Relaxed structures from a DFT study of P substituting for Al at the Σ3 (112)[1-10] symmetric tilt grain boundary in L12 Al3Sc

They can include metastable forms and reference structures, such as a clean host or a free molecule. Learned potentials proposed many of the starting structures, and made any amorphous part.

A periodic cell (Al179PSc60), relaxed in r2SCAN with the first 40 atoms held:
240
Lattice="11.5587 7.0782 0 -11.5587 7.0782 0 0 0 25.6101" pbc="T T T"
Sc 0 2.244 0.125
Sc 0 9.322 0.125
Al -7.167 4.613 0.354
Al -4.392 4.613 0.354
Al 4.392 4.613 0.354
Al 7.167 4.613 0.354
Al -1.486 4.699 0.416
Al 1.485 4.699 0.416
Al -1.486 11.777 0.416
Al 1.485 11.777 0.416
Sc -2.957 2.21 0.86
Sc 2.957 2.21 0.86
Al -5.78 9.195 0.866
Al 5.779 9.195 0.866
Sc -2.957 9.288 0.86
Sc 2.957 9.288 0.86
Al -10.169 7.025 1.826
Al -1.39 7.025 1.826
Al 1.39 7.025 1.826
Al 10.169 7.025 1.826
Al -7.186 6.944 1.862
Al -4.374 6.944 1.862
Al 4.373 6.943 1.862
Al 7.185 6.943 1.862
Al -5.78 4.835 23.697
Sc -2.883 4.805 23.654
Sc 2.883 4.805 23.654
Al 5.779 4.835 23.697
Sc -2.883 11.883 23.654
Sc 2.883 11.883 23.654
Al 0 4.733 23.753
Al 0 11.811 23.753
Al -9.997 7.127 24.718
Al -1.562 7.127 24.718
Al 1.562 7.127 24.718
Al 9.997 7.127 24.718
Al -7.208 7.172 24.718
Al -4.351 7.172 24.718
Al 4.351 7.172 24.718
Al 7.208 7.172 24.718
Al -2.901 4.571 2.747
Al 2.9 4.57 2.743
Al -2.901 11.645 2.746
Al 2.901 11.646 2.746
Sc -5.78 4.561 2.779
Sc -0.001 4.616 2.783
Sc 5.778 4.56 2.778
Sc -0.001 11.691 2.78
Al -1.426 2.218 3.41
Al 1.42 2.218 3.409
Al -1.424 9.294 3.414
Al 1.421 9.296 3.414
Al -7.223 9.274 3.471
Al -4.335 9.276 3.473
Al 4.334 9.276 3.473
Al 7.223 9.278 3.474
Sc -8.677 6.96 4.357
Al -5.78 6.956 4.357
Sc -2.884 6.962 4.364
Al -0.001 6.98 4.357
Sc 2.882 6.962 4.357
Al 5.779 6.959 4.352
Sc 8.673 6.962 4.359
Al -0.002 14.056 4.352
Al -7.228 4.604 5.232
Al -4.333 4.606 5.232
Al -1.445 4.62 5.231
Al 1.442 4.618 5.223
Al 4.335 4.606 5.224
Al 7.226 4.605 5.226
Al -1.446 11.694 5.225
Al 1.442 11.692 5.227
Al -2.884 2.248 5.99
Al 2.878 2.244 5.985
Sc -0.005 2.252 5.975
Sc -5.78 9.306 6.001
Al -2.882 9.324 5.991
Sc -0.002 9.33 5.982
Al 2.878 9.322 5.997
Sc 5.775 9.31 6.003
Al -7.235 6.939 6.861
Al -4.328 6.944 6.866
Al 4.328 6.946 6.855
Al 7.225 6.946 6.861
Al -10.123 6.955 6.867
Al -1.427 6.959 6.897
Al 1.427 6.957 6.877
Al 10.116 6.961 6.868
Sc 2.893 4.591 7.737
Al -5.785 4.577 7.755
Sc -2.896 4.602 7.774
Al -0.001 4.628 7.756
Al 5.779 4.582 7.75
Sc -2.897 11.681 7.764
Al -0.005 11.683 7.76
Sc 2.89 11.674 7.773
Al -1.43 2.24 8.475
Al 1.43 2.236 8.473
Al -7.233 9.283 8.467
Al -4.335 9.285 8.471
Al -1.44 9.303 8.478
Al 1.425 9.308 8.488
Al 4.322 9.291 8.491
Al 7.223 9.29 8.475
Sc -5.795 6.93 9.337
Al 2.931 6.926 9.3
Al -8.664 6.943 9.385
Sc 5.77 6.938 9.35
Al -2.907 6.952 9.381
Al 8.653 6.957 9.378
Sc -0.001 14.053 9.396
Sc 0.048 6.989 9.534
Al 1.502 4.643 10.295
Al -1.485 4.696 10.383
Al -1.514 11.794 10.379
Al 1.519 11.77 10.396
Al -7.22 4.617 10.526
Al 4.375 4.633 10.461
Al -4.367 4.652 10.495
Al 7.198 4.66 10.492
Sc -2.88 2.269 10.845
Sc 2.883 2.264 10.846
Sc -2.898 9.347 10.844
Al 0.004 2.335 10.936
Sc 2.827 9.232 10.875
Al -5.786 9.309 10.89
Al 5.768 9.297 10.899
Al -0.053 9.541 10.91
Al 4.341 6.936 11.933
Al -10.019 7.037 11.913
Al -7.234 6.974 11.916
Al -4.409 6.97 11.917
Al -1.717 7.016 11.945
Al 7.235 6.984 11.913
Al 10.012 7.039 11.914
P 1.721 6.941 11.972
Sc 0.071 4.95 12.84
Sc 0.001 11.903 12.93
Al -1.45 2.427 13.207
Al 1.479 2.419 13.215
Al -1.48 9.43 13.214
Al 1.438 9.405 13.213
Al -7.172 9.537 13.161
Al -4.395 9.547 13.155
Al 4.393 9.524 13.159
Al 7.168 9.549 13.153
Sc 2.979 4.895 13.65
Sc 2.948 11.925 13.649
Sc -2.951 4.869 13.672
Al -5.784 4.957 13.662
Al 5.79 4.958 13.682
Sc -2.947 11.946 13.658
Al -10.164 7.141 14.623
Al -1.369 7.121 14.64
Al 1.393 7.143 14.646
Al 10.178 7.146 14.623
Al -7.187 7.208 14.66
Al -4.373 7.211 14.666
Al 4.393 7.221 14.675
Al 7.195 7.218 14.664
Al -2.892 2.511 15.539
Al 2.901 2.514 15.542
Al -2.895 9.587 15.545
Al 2.904 9.582 15.538
Sc 0.003 2.475 15.585
Sc 0.003 9.534 15.583
Sc -5.774 9.594 15.58
Sc 5.785 9.601 15.582
Al -1.43 4.854 16.235
Al 1.431 4.869 16.199
Al -1.416 11.94 16.209
Al 1.425 11.935 16.205
Al -7.225 4.879 16.273
Al -4.337 4.881 16.276
Al 4.347 4.883 16.274
Al 7.232 4.88 16.276
Al 0.004 0.101 17.15
Sc -8.675 7.194 17.16
Al -5.778 7.197 17.157
Sc -2.879 7.195 17.158
Al 0.006 7.183 17.173
Sc 2.892 7.194 17.168
Al 5.788 7.201 17.163
Sc 8.682 7.197 17.158
Al -1.441 2.461 18.027
Al 1.449 2.459 18.027
Al -7.222 9.548 18.03
Al -4.329 9.549 18.032
Al -1.443 9.54 18.028
Al 1.449 9.538 18.028
Al 4.335 9.549 18.031
Al 7.232 9.552 18.031
Sc -5.779 4.845 18.804
Al -2.878 4.829 18.793
Sc 0.009 4.824 18.78
Al 2.888 4.829 18.791
Sc 5.784 4.845 18.804
Al -2.878 11.906 18.79
Sc 0.004 11.903 18.777
Al 2.884 11.908 18.79
Al -10.118 7.192 19.672
Al -7.229 7.206 19.663
Al -4.324 7.206 19.663
Al -1.437 7.195 19.675
Al 1.445 7.194 19.677
Al 4.332 7.207 19.666
Al 7.236 7.208 19.664
Al 10.123 7.194 19.672
Sc -2.891 2.473 20.569
Al 0.003 2.464 20.553
Sc 2.896 2.473 20.568
Al 0.002 9.542 20.553
Al -5.777 9.569 20.556
Sc -2.892 9.551 20.569
Sc 2.897 9.551 20.57
Al 5.782 9.569 20.556
Al -1.43 4.838 21.283
Al 1.434 4.838 21.283
Al -7.228 4.863 21.277
Al -4.327 4.862 21.276
Al 4.332 4.862 21.278
Al 7.232 4.862 21.275
Al -1.43 11.915 21.283
Al 1.433 11.916 21.283
Sc -5.777 7.21 22.14
Sc 5.782 7.21 22.141
Sc 0.001 0.1 22.21
Al -8.654 7.204 22.189
Al -2.902 7.205 22.19
Sc 0.002 7.178 22.211
Al 2.905 7.205 22.192
Al 8.658 7.205 22.188
Al -1.493 2.384 23.179
Al 1.494 2.384 23.179
Al -1.493 9.463 23.179
Al 1.495 9.462 23.18
Al -7.198 9.496 23.288
Al -4.359 9.497 23.284
Al 4.36 9.495 23.29
Al 7.2 9.496 23.289

A periodic cell (Al179PSc60), relaxed in r2SCAN with the first 40 atoms held:
240
Lattice="11.5587 7.0782 0 -11.5587 7.0782 0 0 0 25.6101" pbc="T T T"
Sc 0 2.244 0.125
Sc 0 9.322 0.125
Al -7.167 4.613 0.354
Al -4.392 4.613 0.354
Al 4.392 4.613 0.354
Al 7.167 4.613 0.354
Al -1.486 4.699 0.416
Al 1.485 4.699 0.416
Al -1.486 11.777 0.416
Al 1.485 11.777 0.416
Sc -2.957 2.21 0.86
Sc 2.957 2.21 0.86
Al -5.78 9.195 0.866
Al 5.779 9.195 0.866
Sc -2.957 9.288 0.86
Sc 2.957 9.288 0.86
Al -10.169 7.025 1.826
Al -1.39 7.025 1.826
Al 1.39 7.025 1.826
Al 10.169 7.025 1.826
Al -7.186 6.944 1.862
Al -4.374 6.944 1.862
Al 4.373 6.943 1.862
Al 7.185 6.943 1.862
Al -5.78 4.835 23.697
Sc -2.883 4.805 23.654
Sc 2.883 4.805 23.654
Al 5.779 4.835 23.697
Sc -2.883 11.883 23.654
Sc 2.883 11.883 23.654
Al 0 4.733 23.753
Al 0 11.811 23.753
Al -9.997 7.127 24.718
Al -1.562 7.127 24.718
Al 1.562 7.127 24.718
Al 9.997 7.127 24.718
Al -7.208 7.172 24.718
Al -4.351 7.172 24.718
Al 4.351 7.172 24.718
Al 7.208 7.172 24.718
Al -2.898 4.568 2.746
Al 2.902 4.567 2.746
Al -2.898 11.646 2.747
Al 2.902 11.647 2.746
Sc -5.778 4.56 2.779
Sc 0.002 4.613 2.78
Sc 5.781 4.559 2.779
Sc 0.002 11.692 2.78
Al -1.421 2.216 3.412
Al 1.426 2.217 3.414
Al -1.421 9.294 3.412
Al 1.425 9.296 3.414
Al -7.221 9.275 3.474
Al -4.333 9.276 3.475
Al 4.337 9.275 3.473
Al 7.225 9.276 3.474
Sc -8.672 6.96 4.36
Al -5.777 6.957 4.357
Sc -2.881 6.961 4.361
Al 0.003 6.978 4.353
Sc 2.886 6.96 4.359
Al 5.781 6.956 4.358
Sc 8.677 6.961 4.36
Al 0.003 14.055 4.354
Al -7.222 4.605 5.232
Al -4.329 4.606 5.231
Al -1.441 4.616 5.227
Al 1.448 4.614 5.226
Al 4.337 4.605 5.232
Al 7.23 4.605 5.231
Al -1.441 11.694 5.226
Al 1.447 11.693 5.226
Al -2.878 2.247 5.989
Sc 0.004 2.25 5.981
Al 2.886 2.247 5.992
Sc -5.776 9.308 6.003
Al -2.878 9.324 5.993
Sc 0.003 9.328 5.981
Al 2.885 9.325 5.992
Sc 5.783 9.308 6.002
Al -7.225 6.943 6.865
Al -4.324 6.945 6.864
Al 4.332 6.945 6.862
Al 7.234 6.945 6.862
Al -10.115 6.957 6.873
Al -1.434 6.958 6.873
Al 1.444 6.958 6.873
Al 10.123 6.957 6.873
Al -5.775 4.583 7.754
Sc -2.885 4.599 7.772
Al 0.006 4.608 7.756
Sc 2.898 4.6 7.77
Al 5.784 4.582 7.758
Sc -2.889 11.678 7.772
Al 0.004 11.687 7.753
Sc 2.897 11.678 7.771
Al -1.427 2.231 8.48
Al 1.439 2.233 8.484
Al -7.226 9.287 8.476
Al -4.327 9.289 8.476
Al -1.425 9.312 8.487
Al 1.435 9.313 8.486
Al 4.335 9.29 8.474
Al 7.233 9.288 8.473
Sc -5.773 6.938 9.345
Sc 5.785 6.942 9.341
Al -8.653 6.942 9.393
Al 2.911 6.947 9.385
Al 8.661 6.943 9.392
Al -2.896 6.952 9.371
Sc 0.007 6.969 9.41
Sc 0.001 14.048 9.409
Al -1.484 4.691 10.402
Al 1.503 4.687 10.391
Al -1.493 11.758 10.391
Al 1.493 11.761 10.384
Al -4.358 4.65 10.483
Al -7.198 4.654 10.494
Al 4.365 4.653 10.488
Al 7.205 4.655 10.499
Sc -2.879 2.265 10.843
Sc 2.889 2.26 10.855
Al -5.776 9.314 10.894
Sc -2.881 9.337 10.856
Sc 2.89 9.346 10.851
Al 5.787 9.317 10.895
Al 0.001 2.34 10.954
Al 0 9.407 10.971
Al -10.008 7.015 11.922
Al -7.207 6.976 11.925
Al -4.34 6.978 11.915
Al -1.573 7.027 11.896
Al 1.59 7.027 11.911
Al 4.365 6.981 11.919
Al 7.219 6.991 11.917
Al 10.012 7.027 11.921
Sc 0.018 4.876 12.98
Sc -0.01 11.869 12.951
Al -1.49 2.414 13.22
Al 1.484 2.374 13.221
Al -1.531 9.366 13.249
Al 1.494 9.428 13.23
Al -7.166 9.529 13.162
Al -4.395 9.538 13.162
Al 4.4 9.537 13.164
Al 7.189 9.588 13.159
Al 5.789 4.969 13.646
Sc 2.97 4.858 13.662
Al -5.783 4.959 13.658
Sc -2.926 4.957 13.731
Sc -2.953 11.936 13.655
Sc 2.948 11.929 13.663
P -1.191 7.017 14.541
Al -10.186 7.118 14.632
Al 1.348 7.076 14.616
Al 10.159 7.141 14.628
Al -4.475 7.225 14.649
Al -7.216 7.205 14.672
Al 4.389 7.21 14.664
Al 7.188 7.223 14.66
Al -2.898 2.519 15.55
Sc -0.001 2.459 15.586
Al 2.898 2.5 15.551
Sc -0.05 9.454 15.582
Sc -5.795 9.599 15.588
Al 2.892 9.587 15.553
Sc 5.783 9.603 15.584
Al -2.954 9.7 15.594
Al -1.398 4.837 16.245
Al 1.441 4.84 16.219
Al -1.411 11.947 16.209
Al 1.402 11.912 16.201
Al -7.231 4.878 16.274
Al -4.332 4.899 16.269
Al 4.337 4.882 16.276
Al 7.214 4.902 16.274
Sc -2.823 7.208 17.032
Sc 2.875 7.193 17.145
Al -0.008 0.094 17.159
Sc -8.687 7.185 17.166
Al -5.779 7.204 17.164
Al 0.037 7.171 17.241
Al 5.777 7.208 17.164
Sc 8.67 7.204 17.167
Al -1.448 2.461 18.031
Al 1.442 2.454 18.03
Al -7.23 9.546 18.034
Al -4.341 9.542 18.036
Al -1.455 9.536 18.025
Al 1.446 9.542 18.021
Al 4.33 9.55 18.032
Al 7.229 9.559 18.033
Sc -5.779 4.847 18.797
Al -2.881 4.848 18.781
Sc -0.001 4.818 18.789
Al 2.882 4.829 18.791
Sc 5.776 4.848 18.805
Al -2.886 11.904 18.784
Sc -0.003 11.898 18.779
Al 2.877 11.902 18.789
Al -4.31 7.206 19.638
Al -10.124 7.187 19.676
Al -7.229 7.206 19.66
Al -1.453 7.191 19.665
Al 1.443 7.192 19.68
Al 4.321 7.207 19.665
Al 7.228 7.21 19.665
Al 10.115 7.192 19.677
Al -0.004 9.539 20.548
Sc -2.897 2.475 20.57
Al -0.004 2.462 20.554
Sc 2.893 2.47 20.566
Al -5.779 9.568 20.552
Sc -2.896 9.552 20.569
Sc 2.892 9.553 20.572
Al 5.778 9.572 20.555
Al -1.435 4.841 21.281
Al 1.431 4.839 21.285
Al -7.227 4.864 21.275
Al -4.326 4.867 21.269
Al 4.329 4.861 21.279
Al 7.228 4.863 21.275
Al -1.435 11.914 21.282
Al 1.43 11.916 21.283
Sc -5.777 7.21 22.136
Sc 5.777 7.211 22.14
Sc -0.002 0.1 22.212
Al -8.656 7.204 22.19
Al -2.903 7.205 22.185
Sc -0.001 7.179 22.212
Al 2.903 7.206 22.195
Al 8.653 7.205 22.189
Al -1.497 2.384 23.181
Al 1.495 2.383 23.18
Al -1.495 9.462 23.178
Al 1.493 9.462 23.18
Al -7.199 9.496 23.285
Al -4.36 9.496 23.282
Al 4.359 9.496 23.292
Al 7.197 9.497 23.289

A periodic cell (Al179PSc60), relaxed in r2SCAN with the first 40 atoms held:
240
Lattice="11.5587 7.0782 0 -11.5587 7.0782 0 0 0 25.6101" pbc="T T T"
Sc 0 2.244 0.125
Sc 0 9.322 0.125
Al -7.167 4.613 0.354
Al -4.392 4.613 0.354
Al 4.392 4.613 0.354
Al 7.167 4.613 0.354
Al -1.486 4.699 0.416
Al 1.485 4.699 0.416
Al -1.486 11.777 0.416
Al 1.485 11.777 0.416
Sc -2.957 2.21 0.86
Sc 2.957 2.21 0.86
Al -5.78 9.195 0.866
Al 5.779 9.195 0.866
Sc -2.957 9.288 0.86
Sc 2.957 9.288 0.86
Al -10.169 7.025 1.826
Al -1.39 7.025 1.826
Al 1.39 7.025 1.826
Al 10.169 7.025 1.826
Al -7.186 6.944 1.862
Al -4.374 6.944 1.862
Al 4.373 6.943 1.862
Al 7.185 6.943 1.862
Al -5.78 4.835 23.697
Sc -2.883 4.805 23.654
Sc 2.883 4.805 23.654
Al 5.779 4.835 23.697
Sc -2.883 11.883 23.654
Sc 2.883 11.883 23.654
Al 0 4.733 23.753
Al 0 11.811 23.753
Al -9.997 7.127 24.718
Al -1.562 7.127 24.718
Al 1.562 7.127 24.718
Al 9.997 7.127 24.718
Al -7.208 7.172 24.718
Al -4.351 7.172 24.718
Al 4.351 7.172 24.718
Al 7.208 7.172 24.718
Al -2.9 4.571 2.745
Al 2.902 4.572 2.746
Al 2.901 11.65 2.745
Al -2.901 11.653 2.748
Sc -5.779 4.563 2.778
Sc 0.002 4.615 2.779
Sc 5.78 4.565 2.783
Sc -0.001 11.694 2.781
Al -1.423 2.218 3.41
Al 1.423 2.22 3.413
Al -1.425 9.3 3.411
Al 1.422 9.299 3.411
Al -7.222 9.279 3.473
Al -4.336 9.282 3.474
Al 4.336 9.278 3.471
Al 7.223 9.279 3.473
Al 0.001 6.984 4.346
Sc -8.675 6.966 4.358
Al -5.779 6.965 4.356
Sc -2.882 6.968 4.356
Sc 2.886 6.966 4.358
Al 5.779 6.962 4.36
Sc 8.671 6.967 4.366
Al -0.002 14.06 4.355
Al -7.223 4.613 5.23
Al -4.331 4.614 5.225
Al -1.442 4.621 5.22
Al 1.447 4.62 5.224
Al 4.334 4.615 5.237
Al 7.223 4.617 5.24
Al -1.448 11.702 5.228
Al 1.444 11.7 5.224
Al -2.883 2.252 5.99
Sc -0.003 2.254 5.983
Al 2.882 2.254 5.991
Sc -5.78 9.322 6.004
Al -2.882 9.335 5.989
Sc 0.001 9.337 5.977
Al 2.884 9.33 5.991
Sc 5.781 9.317 5.996
Al -10.12 6.964 6.872
Al -7.232 6.957 6.858
Al -4.327 6.958 6.854
Al -1.437 6.969 6.864
Al 1.434 6.963 6.859
Al 4.337 6.951 6.872
Al 7.212 6.95 6.889
Al 10.113 6.966 6.88
Al -5.776 4.595 7.75
Al 0.002 4.615 7.748
Sc -2.886 4.612 7.752
Sc 2.897 4.603 7.77
Al 5.776 4.611 7.785
Sc -2.896 11.689 7.776
Al 0 11.693 7.752
Sc 2.892 11.691 7.763
Al -1.435 2.239 8.484
Al 1.434 2.242 8.485
Al -7.231 9.297 8.473
Al -4.332 9.304 8.472
Al -1.432 9.324 8.478
Al 1.433 9.328 8.483
Al 4.332 9.308 8.461
Al 7.233 9.295 8.467
Sc -5.777 6.961 9.327
Al 2.856 6.965 9.298
Al 8.64 6.95 9.399
Al -8.652 6.958 9.387
Al -2.9 6.959 9.37
Sc -0.008 6.98 9.403
Sc 5.72 6.981 9.434
Sc 0.003 14.048 9.408
Al -4.348 4.681 10.438
Al -1.492 4.687 10.362
Al 1.477 4.685 10.369
Al -1.5 11.772 10.387
Al 1.513 11.755 10.391
Al -7.212 4.686 10.476
Al 7.181 4.664 10.517
Al 4.345 4.7 10.573
Sc -2.884 9.346 10.847
Sc 2.931 9.291 10.848
Sc -2.892 2.265 10.852
Al -0.002 2.334 10.95
Sc 2.889 2.285 10.854
Al -5.775 9.317 10.896
Al 0.01 9.421 10.944
Al 5.812 9.465 10.86
P 4.123 6.966 11.808
Al -9.99 7.028 11.914
Al -7.206 6.992 11.913
Al -4.354 6.972 11.908
Al -1.572 7.019 11.908
Al 1.548 7.027 11.9
Al 10.009 7.022 11.915
Al 7.227 6.967 11.954
Sc -0.002 4.825 12.926
Sc 0.006 11.903 12.929
Al 4.421 9.559 13.141
Al -1.479 2.365 13.22
Al 1.49 2.379 13.224
Al -1.472 9.441 13.214
Al -7.155 9.543 13.162
Al -4.379 9.519 13.165
Al 1.495 9.451 13.211
Al 7.157 9.481 13.17
Sc 2.993 4.913 13.556
Sc -2.972 4.839 13.655
Al -5.789 4.955 13.676
Sc -2.94 11.924 13.667
Sc 2.956 11.941 13.66
Al 5.82 4.886 13.753
Al -10.163 7.126 14.63
Al -1.377 7.112 14.62
Al 1.4 7.134 14.611
Al 10.176 7.118 14.631
Al 4.419 7.195 14.594
Al -7.183 7.204 14.664
Al -4.371 7.191 14.664
Al 7.199 7.178 14.683
Al 2.907 2.509 15.537
Al -2.885 9.564 15.548
Al 2.905 9.572 15.534
Al -2.902 2.49 15.551
Sc -0.001 2.451 15.584
Sc 0.01 9.534 15.578
Sc -5.767 9.564 15.595
Sc 5.776 9.568 15.577
Al -1.422 4.845 16.204
Al 1.429 4.859 16.175
Al -1.414 11.924 16.217
Al 1.431 11.929 16.216
Al 7.239 4.85 16.285
Al -7.224 4.863 16.275
Al -4.337 4.86 16.272
Al 4.336 4.869 16.255
Al 0.008 7.166 17.148
Sc 2.896 7.183 17.146
Al 0.005 0.089 17.157
Sc -8.67 7.185 17.162
Al -5.775 7.183 17.161
Sc -2.877 7.176 17.157
Al 5.781 7.182 17.158
Sc 8.679 7.179 17.166
Al -1.444 2.45 18.026
Al 1.447 2.452 18.023
Al -7.225 9.541 18.03
Al -4.325 9.536 18.034
Al -1.44 9.527 18.023
Al 1.449 9.525 18.022
Al 4.335 9.536 18.026
Al 7.226 9.536 18.033
Sc -5.778 4.835 18.802
Al -2.88 4.815 18.79
Sc 0.005 4.816 18.769
Al 2.884 4.823 18.783
Sc 5.78 4.834 18.806
Al -2.878 11.895 18.798
Sc 0.004 11.893 18.78
Al 2.884 11.897 18.79
Al -10.117 7.186 19.674
Al -7.23 7.197 19.665
Al -4.323 7.195 19.664
Al -1.435 7.185 19.669
Al 1.444 7.184 19.666
Al 4.328 7.197 19.659
Al 7.232 7.198 19.664
Al 10.122 7.186 19.675
Al 0.003 9.533 20.55
Sc -2.892 2.466 20.568
Al 0.001 2.458 20.552
Sc 2.894 2.468 20.564
Sc -2.892 9.545 20.566
Sc 2.895 9.544 20.566
Al -5.777 9.563 20.556
Al 5.781 9.561 20.553
Al -1.431 4.832 21.281
Al 1.432 4.833 21.28
Al -7.228 4.855 21.277
Al -4.328 4.856 21.275
Al 4.33 4.857 21.276
Al 7.23 4.855 21.277
Al -1.43 11.909 21.285
Al 1.433 11.91 21.283
Sc -5.777 7.205 22.14
Sc 5.779 7.206 22.139
Sc 0.001 0.096 22.212
Al -8.655 7.202 22.188
Al -2.9 7.201 22.187
Sc 0.001 7.174 22.208
Al 2.903 7.201 22.188
Al 8.656 7.201 22.189
Al -1.494 2.383 23.178
Al 1.494 2.383 23.177
Al -1.494 9.461 23.177
Al 1.493 9.461 23.177
Al -7.199 9.494 23.284
Al -4.36 9.495 23.282
Al 4.359 9.494 23.286
Al 7.198 9.494 23.287
